Relaxed surfaces of HfN2Be (P3m1)

Miller indices refer to the conventional cell with roughly a = 3.1 Å, c = 4.8 Å. A slab's termination, or an adsorbate's site, needn't be the most stable one. Unless it was free, the lattice is the bulk crystal's, which may come from another functional.

A (01-11) slab (14 Be, 14 Hf and 28 N atoms), relaxed in PBEsol with the first 30 atoms held:
56
Lattice="5.7628 0 0 1.6968 6.0194 0 0 0 31.5435" pbc="T T F"
Be 5.696 0.019 12.227
Be 6.544 3.029 12.227
N 1.435 1.22 12.635
N 2.284 4.23 12.635
Hf 3.449 2.277 12.745
Hf 4.298 5.286 12.745
N 4.32 0.407 13.026
N 5.169 3.416 13.026
Be 1.63 1.165 14.59
Be 2.478 4.175 14.59
N 3.132 2.366 14.998
N 3.98 5.376 14.998
Hf 4.298 0.413 15.108
Hf 5.146 3.423 15.108
N 6.017 1.553 15.39
N 6.865 4.562 15.39
Be 3.327 2.311 16.953
Be 4.175 5.321 16.953
N 3.98 0.502 17.361
N 4.829 3.512 17.361
Hf 5.994 1.559 17.472
Hf 6.843 4.569 17.472
N 1.951 2.699 17.753
N 2.799 5.709 17.753
Be 4.175 0.448 19.317
Be 5.024 3.457 19.317
N 5.677 1.649 19.725
N 6.526 4.658 19.725
Hf 1.928 2.705 19.835
Hf 2.777 5.715 19.835
Hf 0.908 2.965 8.057
Be 4.177 3.708 8.055
N 1.567 1.055 8.249
N 4.735 2.095 8.182
N 5.523 4.739 8.166
Hf 5.43 0.118 8.253
N 2.601 4.192 8.278
Be 4.926 2.034 9.942
Be 5.61 4.652 9.886
Hf 1.867 1.077 10.233
N 5.552 0.104 10.331
N 6.388 3.057 10.31
Hf 2.58 4.15 10.365
N 3.493 2.309 10.695
N 4.333 5.227 10.704
N 2.857 0.825 20.236
N 3.657 3.829 20.22
Be 6.636 4.976 21.529
Be 5.832 1.398 21.674
N 2.384 5.802 21.967
N 1.526 2.649 22.132
Hf 2.871 0.835 22.238
Hf 3.436 3.907 22.231
N 5.313 4.841 22.534
N 4.547 2.103 22.553
Be 5.807 3.235 22.694

A (11-20) slab (7 Be, 7 Hf and 14 N atoms), relaxed in PBEsol:
28
Lattice="4.8406 0 0 0 5.4161 0 0 0 24.381" pbc="T T F"
Be 2.234 2.702 7.43
N 1.013 3.688 7.352
Hf 4.787 0.022 7.577
N 3.428 1.67 7.653
Be 2.727 0.767 8.936
N 1.086 0.98 8.916
Hf 4.803 2.805 8.972
N 3.648 4.676 9.117
N 1.199 3.709 10.547
Hf 0.184 0.102 10.647
N 3.631 1.971 10.719
Be 2.834 3.653 10.74
N 1.253 0.997 12.19
Be 2.894 1.173 12.19
Hf 0.261 2.82 12.19
N 3.661 4.613 12.19
Be 2.834 3.653 13.641
Hf 0.184 0.102 13.734
N 3.631 1.971 13.662
N 1.199 3.709 13.834
N 3.648 4.676 15.264
Be 2.727 0.767 15.445
Hf 4.803 2.805 15.409
N 1.086 0.98 15.465
N 3.428 1.67 16.728
Hf 4.787 0.022 16.804
Be 2.234 2.702 16.951
N 1.013 3.688 17.029

A (01-11) slab (7 Be, 7 Hf and 14 N atoms), relaxed in PBEsol with the first 12 atoms held:
28
Lattice="3.127 0 0 -1.5635 5.5466 0 0 0 29.9798" pbc="T T F"
Be 1.563 5.477 12.227
N 1.563 1.05 12.635
Hf 0 2.702 12.745
N 1.563 4.048 13.026
Be 1.563 1.253 14.59
N 0 2.373 14.998
Hf 1.563 4.024 15.108
N 0 5.37 15.39
Be 0 2.575 16.953
N 1.563 3.695 17.361
Hf 0 5.347 17.472
N 0 1.146 17.753
Be 1.565 2.939 7.999
N 0 3.915 8.041
N 1.564 1.344 8.177
Hf 1.564 5.479 8.154
Be 0.001 4.14 9.894
N 1.563 5.246 10.235
Hf 1.564 1.367 10.418
N 0 2.693 10.614
Be 1.565 3.836 19.304
N 0 4.961 19.578
Hf 0 0.993 19.933
N 1.563 2.429 20.191
N -0.001 0.812 22.156
Hf 1.564 2.559 22.247
Be 0 5.367 22.312
N 0 3.797 22.656

A (01-12) slab (7 Be, 7 Hf and 14 N atoms), relaxed in PBEsol with the first 12 atoms held:
28
Lattice="3.127 0 0 0 7.264 0 0 0 26.4324" pbc="T T F"
N 1.563 5.447 11.109
Hf 0 4.083 11.281
Be 0 1.293 11.693
N 1.563 2.485 11.714
N 0 0.202 12.914
Hf 1.563 6.102 13.085
Be 1.563 3.312 13.497
N 0 4.504 13.519
N 1.563 2.221 14.718
Hf 0 0.857 14.89
Be 0 5.331 15.302
N 1.563 6.523 15.323
N 1.563 1.294 7.501
Hf 0 0.028 7.783
N 1.563 5.735 8.25
Be 0 4.845 8.474
N 0 3.472 9.278
Hf 1.563 2.119 9.354
N 0 0.489 9.866
Be 1.563 6.578 9.914
Hf 1.563 2.974 16.645
N 0 4.334 16.591
N 0 1.318 17.192
Be 1.563 0.206 17.364
N 1.563 6.253 18.45
Hf 0 5.002 18.548
Be 0 2.279 18.652
N 1.563 3.128 18.83

A (01-13) slab (8 Be, 8 Hf and 16 N atoms), relaxed in PBEsol with the first 12 atoms held:
32
Lattice="3.127 0 0 -1.5635 9.4569 0 0 0 26.0683" pbc="T T F"
N 1.563 3.201 11.431
Be 0 2.027 11.638
N 0 8.319 11.658
Hf 1.563 7.013 12.087
N 0 5.527 12.817
N 0 1.189 13.045
Be 1.563 4.354 13.024
Hf 0 9.34 13.473
N 1.563 7.854 14.203
N 1.563 3.515 14.431
Be 0 6.68 14.41
Hf 0 2.209 14.859
N 1.563 1.147 7.496
Hf 1.563 9.448 8.052
N 0 8.005 8.833
N 0 3.671 8.873
Hf 1.563 2.408 9.088
Be 1.563 7.177 9.206
N 0 0.844 10.026
Be 0 9.231 10.241
N 1.563 6.018 10.311
Hf 0 4.633 10.599
N 1.563 0.821 15.812
N 0 5.963 15.903
Hf 1.563 4.679 16.127
Be 1.563 9.124 16.069
Be 1.563 2.058 16.985
N 0 2.982 17.09
N 1.563 8.145 17.389
Hf 0 6.943 17.721
Be 0 4.267 18.247
N 1.563 5.115 18.281
